Relaxed surfaces of Ca2Y2HfSi3O13 (P-1)

Miller indices refer to the conventional cell with roughly a = 9.3 Å, b = 6.7 Å, c = 9.2 Å, alpha = 89.2°, beta = 119.3°, gamma = 89.5°. A slab's termination, or an adsorbate's site, needn't be the most stable one. Unless it was free, the lattice is the bulk crystal's, which may come from another functional.

A (010) slab (8 Ca, 4 Hf, 52 O, 12 Si and 8 Y atoms), relaxed in r2SCAN+rVV10:
84
Lattice="9.0789 0 0 4.569 8.1039 0 0 0 28.695" pbc="T T F"
Ca 9.139 5.294 7.819
O 10.767 6.889 7.872
O 9.396 2.88 8.066
O 5.884 6.268 8.507
O 5.905 1.334 8.941
Si 10.141 7.826 9.023
O 2.783 2.175 9.105
O 8.557 7.342 9.128
Ca 3.464 6.099 9.21
O 8.621 0.224 9.291
Si 10.519 3.054 9.28
Hf 7.913 2.008 9.371
O 7.673 4.357 9.38
O 10.621 4.65 9.547
Si 6.253 5.144 9.604
Y 1.795 0.062 9.656
O 5.013 4.15 9.757
O 9.694 2.286 10.479
O 10.673 7.374 10.521
Y 4.499 2.28 10.682
O 6.609 6.101 10.935
Y 9.038 5.746 11.051
O 7.048 2.145 11.27
O 2.857 0.768 11.466
O 3.961 5.97 11.499
O 3.146 3.415 12.197
O 8.652 4.04 12.4
Si 3.101 5.003 12.48
Y 11.707 8.023 12.511
Si 7.348 3.13 12.587
O 10.72 5.677 12.572
O 5.046 1.005 12.7
O 4.911 8.023 12.743
Ca 10.233 2.111 12.754
Si 3.573 0.321 12.867
O 6.049 4.036 12.874
Hf 5.686 6.239 12.872
O 8.062 6.802 12.936
O 7.675 2.022 13.75
O 3.944 5.295 13.866
O 2.824 1.04 14.102
Ca 4.528 2.939 14.271
Ca 9.364 5.507 14.424
O 11.068 7.405 14.593
O 9.948 3.151 14.829
O 6.217 6.424 14.945
Si 5.75 0.02 15.828
O 5.83 1.644 15.759
Hf 8.206 2.206 15.823
O 7.843 4.41 15.821
Ca 3.659 6.334 15.941
O 8.981 0.423 15.952
O 8.846 7.44 15.995
O 3.172 2.769 16.123
Si 6.544 5.316 16.108
Y 2.185 0.423 16.184
Si 10.791 3.443 16.215
O 5.24 4.406 16.295
O 10.746 5.03 16.498
O 9.931 2.475 17.196
O 11.035 7.677 17.229
O 6.844 6.3 17.425
Y 4.853 2.699 17.644
O 7.282 2.345 17.76
Y 9.393 6.165 18.013
O 3.219 1.072 18.174
O 4.198 6.16 18.216
O 8.879 4.296 18.938
Y 7.528 0.28 19.039
Si 7.639 3.301 19.091
O 3.271 3.795 19.148
O 6.219 4.088 19.315
Hf 5.979 6.437 19.324
O 0.702 0.118 19.404
Si 3.373 5.391 19.415
Ca 1.348 2.347 19.485
O 5.335 1.104 19.567
O 11.109 6.271 19.59
Si 3.751 0.62 19.672
O 7.987 7.112 19.754
O 8.008 2.178 20.188
O 4.495 5.566 20.629
O 3.125 1.556 20.823
Ca 4.753 3.152 20.875

A (101) slab (12 Ca, 6 Hf, 78 O, 18 Si and 12 Y atoms), relaxed in r2SCAN+rVV10:
126
Lattice="6.7129 0 0 0.0406 15.8217 0 0 0 29.2165" pbc="T T F"
O 5.871 0.74 7.285
Ca 0.255 2.476 7.771
O 3.499 15.248 7.772
Y 3.842 13.043 7.916
O 2.294 7.498 8.037
O 5.001 11.279 8.068
Si 5.048 15.608 8.198
O 0.227 4.876 8.495
O 5.648 14.093 8.467
O 4.107 5.104 8.556
Hf 2.183 5.836 8.992
Y 2.054 9.424 9.008
O 2.137 11.729 8.964
O 1.859 2.029 9.188
Si 5.481 4.561 9.294
O 6.635 9.566 9.35
O 5.503 2.934 9.484
Si 5.357 10.572 9.455
O 4.889 0.305 9.791
O 4.096 9.597 9.899
Ca 5.424 7.587 10.009
Ca 2.528 15.69 9.971
O 3.529 13.556 10.06
O 0.87 6.896 10.313
Si 2.132 12.716 10.269
O 1.003 13.854 10.309
Si 2.001 2.717 10.621
O 3.322 6.802 10.62
O 2.18 4.336 10.71
O 5.475 5.227 10.769
O 5.512 11.523 10.803
Y 5.616 13.96 10.913
Hf 5.347 1.716 11.221
Si 1.988 7.433 11.347
O 2.024 9.043 11.343
O 3.26 1.996 11.419
O 0.707 2.288 11.556
O 2.227 11.938 11.7
O 5.633 8.709 12.001
O 5.693 0.046 12.188
Y 3.803 10.27 12.241
Ca 0.419 10.521 12.221
Y 3.748 5.132 12.33
Ca 0.375 4.863 12.423
O 2.395 15.262 12.397
O 1.933 6.656 12.736
O 5.213 3.406 12.808
O 4.236 13.072 13.033
O 0.127 12.922 13.06
O 5.408 6.317 13.242
Y 1.967 1.41 13.441
Si 5.469 7.915 13.392
Hf 2.177 13.648 13.412
O 2.283 3.751 13.598
O 2.039 10.163 13.802
O 5.386 10.856 13.883
Si 5.496 12.487 13.901
O 4.139 8.559 14.086
Si 5.297 2.669 14.272
O 4.061 1.621 14.365
O 0.015 1.933 14.366
Ca 5.423 15.474 14.413
O 6.554 8.268 14.544
O 0.943 14.896 14.673
O 0.729 5.41 14.85
Ca 2.074 7.69 14.803
Si 2.159 4.674 14.944
O 3.396 5.722 14.852
O 3.358 14.605 15.131
Si 2.001 10.677 15.315
O 2.111 12.308 15.333
O 5.458 13.001 15.415
O 5.174 3.592 15.618
Y 5.49 5.933 15.775
Hf 5.32 9.516 15.805
Si 2.028 15.25 15.825
O 2.049 1.025 15.974
O 3.261 10.093 16.183
O 0.657 10.242 16.156
O 2.244 3.937 16.408
O 5.524 0.686 16.481
Ca 0.368 2.479 16.793
O 5.102 7.902 16.819
Y 3.708 2.21 16.886
O 1.763 7.296 17.028
Ca 0.365 12.643 16.996
Y 3.694 12.894 16.976
O 1.864 14.455 17.216
O 5.27 11.227 17.517
O 0.037 5.054 17.66
O 4.196 5.347 17.798
O 5.473 14.121 17.873
Si 5.509 15.731 17.87
Hf 2.11 5.627 17.995
Y 1.881 9.204 18.304
O 1.981 2.115 18.448
O 1.985 11.641 18.413
O 5.276 3.007 18.506
O 4.135 0.54 18.597
Si 5.456 4.625 18.596
O 6.587 0.446 18.904
O 6.494 9.31 18.907
Si 5.365 10.448 18.947
Ca 4.969 7.474 19.245
O 3.968 9.608 19.157
Ca 2.073 15.577 19.208
O 3.401 13.567 19.317
O 2.568 7.037 19.425
O 1.954 4.408 19.733
Si 2.139 12.592 19.761
Si 1.975 2.781 19.923
O 0.862 13.598 19.867
O 5.598 5.313 20.028
Hf 5.274 1.506 20.224
Y 5.443 13.74 20.208
O 5.36 11.435 20.253
O 3.349 2.238 20.66
O 0.517 2.467 20.722
O 1.849 9.071 20.75
Si 2.449 7.556 21.018
O 2.496 11.885 21.148
O 5.203 15.666 21.179
Y 3.655 10.121 21.3
Ca 0.489 4.866 21.445
O 3.998 7.916 21.445
O 1.585 6.602 21.931

A (01-1) slab (12 Ca, 6 Hf, 78 O, 18 Si and 12 Y atoms), relaxed in r2SCAN+rVV10:
126
Lattice="9.2742 0 0 4.3249 10.5356 0 0 0 31.5606" pbc="T T F"
O 9.773 6.298 7.716
Ca 8.207 4.75 8.275
O 2.983 5.124 8.46
Si 10.838 5.739 8.806
O 4.854 0.068 8.85
O 2.426 1.732 8.852
Ca 9.029 8.306 8.97
O 8.468 1.417 9.31
Si 3.691 1.046 9.527
O 5.039 6.653 9.504
O 6.818 3.578 9.591
O 9.969 4.555 9.631
O 7.758 6.376 9.744
Hf 6.654 1.099 9.795
O 6.742 8.772 9.779
Y 4.396 4.486 9.939
O 10.914 6.982 9.934
O 4.778 2.205 10.003
Si 6.417 7.216 10.107
Y 0.976 2.366 10.392
O 11.158 9.769 10.748
O 3.13 0.506 10.979
Y 3.582 7.882 10.981
Si 7.054 3.518 11.22
O 2.745 3.555 11.44
O 8.837 8.434 11.398
Y 9.325 6.129 11.474
O 6.934 1.902 11.629
O 8.473 4.047 11.732
O 6.166 7.319 11.723
O 5.745 4.187 11.848
O 3.688 5.877 11.786
Hf 6.702 9.379 11.893
O 4.743 9.579 11.893
Si 10.166 9.176 11.952
Ca 4.489 2.075 12.414
O 9.937 1.856 12.629
Si 2.861 4.715 12.581
O 11.106 7.985 12.597
O 9.809 10.385 12.924
Ca 8.12 0.363 13.113
O 10.763 5.392 13.137
Ca 5.564 5.784 13.43
O 8.167 6.194 13.424
O 2.934 0.761 13.565
O 3.752 4.179 13.807
Si 1.493 1.376 13.935
O 7.123 8.66 13.908
Ca 9.017 4.017 14.002
O 4.08 7.235 14.53
Si 7.919 7.34 14.512
O 5.192 2.014 14.624
Hf 11.419 7.24 14.642
O 7.896 2.023 14.74
O 11.63 9.414 14.737
O 0.678 0.235 14.764
O 6.593 4.297 14.864
O 1.53 2.633 14.997
Y 8.825 10.404 14.963
O 9.314 7.918 15.115
Si 6.511 2.702 15.205
O 6.904 6.797 15.683
Y 5.346 8.735 15.671
Y 3.484 3.497 15.89
O 11.2 5.435 15.878
O 8.79 4.315 16.445
Si 11.593 9.531 16.356
Y 9.279 1.829 16.598
O 7.3 9.6 16.564
O 11.511 7.935 16.696
O 3.827 1.463 16.797
O 6.474 2.818 16.824
O 10.208 10.21 16.821
Hf 6.685 4.993 16.918
O 12.912 10.219 16.937
Si 10.185 4.893 17.049
O 4.749 4.998 17.031
Si 3.012 0.321 17.626
Ca 9.087 8.216 17.558
O 1.707 3.573 17.652
O 5.078 8.054 17.753
O 1.571 0.936 17.995
O 9.937 6.039 18.136
Ca 3.265 6.448 18.131
Ca 5.659 1.334 18.448
O 7.341 6.84 18.424
O 8.295 1.847 18.637
O 8.167 10.377 18.932
O 6.998 4.248 18.964
Si 5.969 7.518 18.979
Ca 4.341 10.158 19.146
Si 7.938 3.057 19.608
O 4.086 2.654 19.668
Hf 2.128 2.854 19.668
O 12.359 8.046 19.713
O 2.664 4.914 19.837
O 5.141 6.355 19.774
O 9.631 8.186 19.829
O 11.17 10.33 19.931
Y 8.779 6.104 20.087
O 6.085 8.678 20.12
O 9.267 3.798 20.163
Si 11.05 8.715 20.34
O 1.375 1.191 20.582
Y 5.248 4.351 20.58
O 6.946 2.464 20.813
Y 7.853 9.867 21.168
Si 2.412 5.016 21.453
O 7.19 5.251 21.627
Y 4.434 7.747 21.622
O 13.326 10.028 21.558
Hf 7.125 0.598 21.765
O 2.088 3.461 21.781
O 10.346 5.857 21.816
O 8.135 7.677 21.93
Si 0.814 0.652 22.033
O 11.286 8.654 21.969
O 3.79 5.579 22.056
O 5.311 0.28 22.25
Ca 9.075 3.927 22.591
O 8.925 1.629 22.711
O 6.404 10.5 22.709
Si 7.266 6.493 22.755
O 5.846 7.109 23.101
Ca 9.897 7.482 23.285
O 8.331 5.935 23.845

A (010) slab (12 Ca, 6 Hf, 78 O, 18 Si and 12 Y atoms), relaxed in r2SCAN+rVV10 with the first 50 atoms held:
126
Lattice="9.0789 0 0 4.569 8.1039 0 0 0 35.4046" pbc="T T F"
O 7.585 2.109 13.814
O 4.018 5.349 13.895
O 2.778 1.006 14.039
Ca 4.587 2.938 14.335
Ca 9.305 5.508 14.36
O 11.114 7.44 14.656
O 9.874 3.097 14.8
O 6.306 6.337 14.88
Si 5.751 0.002 15.888
O 5.86 1.628 15.865
Hf 8.178 2.2 15.923
O 8.828 7.429 15.908
O 8.986 0.449 15.951
Ca 3.663 6.35 15.965
Y 2.178 0.361 16.104
O 3.138 2.711 16.079
Si 10.777 3.423 16.129
O 7.942 4.505 16.066
Si 6.534 5.321 16.148
O 5.294 4.318 16.236
O 10.798 5.022 16.317
O 9.859 2.628 17.206
O 10.928 7.606 17.316
O 6.706 6.35 17.435
Y 4.791 2.686 17.687
Y 9.223 5.93 17.717
O 7.308 2.266 17.97
O 3.086 1.011 18.089
O 4.155 5.988 18.198
O 3.216 3.594 19.087
O 8.719 4.299 19.168
Y 7.266 0.152 19.301
Si 7.48 3.296 19.257
O 6.072 4.111 19.339
Si 3.236 5.193 19.275
O 10.875 5.906 19.326
Ca 10.351 2.266 19.44
O 0.458 0.064 19.454
Si 3.694 0.511 19.516
O 5.185 1.187 19.497
Hf 5.836 6.416 19.481
O 8.154 6.989 19.54
O 7.707 2.28 20.524
O 4.14 5.52 20.605
O 2.9 1.177 20.749
Ca 4.709 3.109 21.045
Ca 9.427 5.678 21.069
O 11.236 7.611 21.366
O 9.996 3.268 21.51
O 6.428 6.507 21.59
Ca 9.185 5.338 7.808
O 10.823 6.933 7.884
O 9.439 2.911 8.056
O 5.96 6.295 8.451
O 5.944 1.367 8.969
Si 10.188 7.859 9.04
O 2.832 2.227 9.097
O 8.607 7.356 9.118
Ca 3.508 6.133 9.222
O 8.686 0.254 9.276
Si 10.561 3.094 9.266
Hf 7.962 2.031 9.376
O 7.717 4.382 9.381
O 10.661 4.691 9.533
Y 1.867 0.094 9.596
Si 6.297 5.18 9.566
O 5.046 4.197 9.715
O 9.733 2.345 10.473
O 10.708 7.396 10.54
Y 4.539 2.358 10.712
O 6.625 6.15 10.893
Y 9.081 5.756 11.031
O 7.108 2.138 11.287
O 2.902 0.808 11.416
O 3.982 5.968 11.511
O 3.163 3.438 12.256
O 8.641 4.079 12.42
Si 3.137 5.027 12.532
Si 7.339 3.157 12.588
O 10.751 5.699 12.607
Y 11.709 8.052 12.561
O 5.061 1.04 12.72
Ca 10.242 2.125 12.733
Si 3.591 0.344 12.822
O 6.012 4.049 12.775
Hf 5.704 6.265 12.83
O 4.903 8.048 12.754
O 8.099 6.826 12.87
O 5.914 1.791 22.535
Si 5.854 0.169 22.582
Hf 8.31 2.351 22.574
O 8.002 4.568 22.629
O 9.111 0.568 22.651
Ca 3.772 6.492 22.671
O 8.953 7.577 22.685
Y 2.304 0.564 22.844
O 3.262 2.917 22.797
Si 6.675 5.459 22.816
Si 10.876 3.59 22.873
O 5.373 4.538 22.984
O 10.851 5.178 23.149
O 10.032 2.648 23.894
O 11.112 7.809 23.988
O 6.906 6.478 24.118
Y 4.933 2.86 24.373
O 7.389 2.467 24.512
Y 9.474 6.258 24.693
O 3.305 1.221 24.864
O 4.281 6.271 24.931
O 8.968 4.42 25.69
Y 7.578 0.419 25.809
Si 7.717 3.437 25.839
O 3.353 3.925 25.872
O 6.297 4.235 26.024
Hf 6.051 6.586 26.029
O 0.759 0.258 26.128
Si 3.453 5.522 26.139
Ca 1.427 2.484 26.183
O 5.407 1.261 26.287
O 11.182 6.39 26.307
Si 3.826 0.758 26.365
O 8.07 7.249 26.436
O 8.054 2.322 26.954
O 4.575 5.706 27.349
O 3.191 1.683 27.521
Ca 4.829 3.279 27.597
